Relaxed structures: Ti3B2O

The B and O atoms of Ti3B2O were arranged in different patterns on the sites that they share. All patterns used one cell of 12 atoms with 6 of these sites, and the atoms and the lattice relaxed.

Ti3B2O (C2/c), relaxed in PBEsol:
{"group": "C2/c", "cell": {"a": 5.396, "b": 9.293, "c": 5.334, "beta": 109.62}, "sites": [["B", "4e", 0, 0.249, 0.75], ["B", "4e", 0, 0.4149, 0.25], ["O", "4e", 0, 0.083, 0.25], ["Ti", "4d", 0.25, 0.25, 0.5], ["Ti", "8f", 0.2441, 0.081, 0.001]]}

Ti3B2O (C2/c), relaxed in r2SCAN+D3(BJ)-ATM:
{"group": "C2/c", "cell": {"a": 5.422, "b": 9.338, "c": 5.36, "beta": 109.61}, "sites": [["B", "4e", 0, 0.2488, 0.75], ["B", "4e", 0, 0.4149, 0.25], ["O", "4e", 0, 0.0828, 0.25], ["Ti", "4d", 0.25, 0.25, 0.5], ["Ti", "8f", 0.2458, 0.0817, 0.0009]]}

Ti3B2O (Immm), relaxed in r2SCAN:
{"group": "Immm", "cell": {"a": 3.079, "b": 4.415, "c": 9.492}, "sites": [["B", "4i", 0, 0, 0.1656], ["O", "2c", 0, 0, 0.5], ["Ti", "2b", 0, 0.5, 0.5], ["Ti", "4j", 0, 0.5, 0.1643]]}

Ti3B2O (Immm), relaxed in PBEsol:
{"group": "Immm", "cell": {"a": 3.058, "b": 4.378, "c": 9.411}, "sites": [["B", "4i", 0, 0, 0.1658], ["O", "2c", 0, 0, 0.5], ["Ti", "2b", 0, 0.5, 0.5], ["Ti", "4j", 0, 0.5, 0.1631]]}

Ti3B2O (Immm), relaxed in r2SCAN+D3(BJ)-ATM:
{"group": "Immm", "cell": {"a": 3.069, "b": 4.401, "c": 9.463}, "sites": [["B", "4i", 0, 0, 0.1656], ["O", "2c", 0, 0, 0.5], ["Ti", "2b", 0, 0.5, 0.5], ["Ti", "4j", 0, 0.5, 0.1642]]}
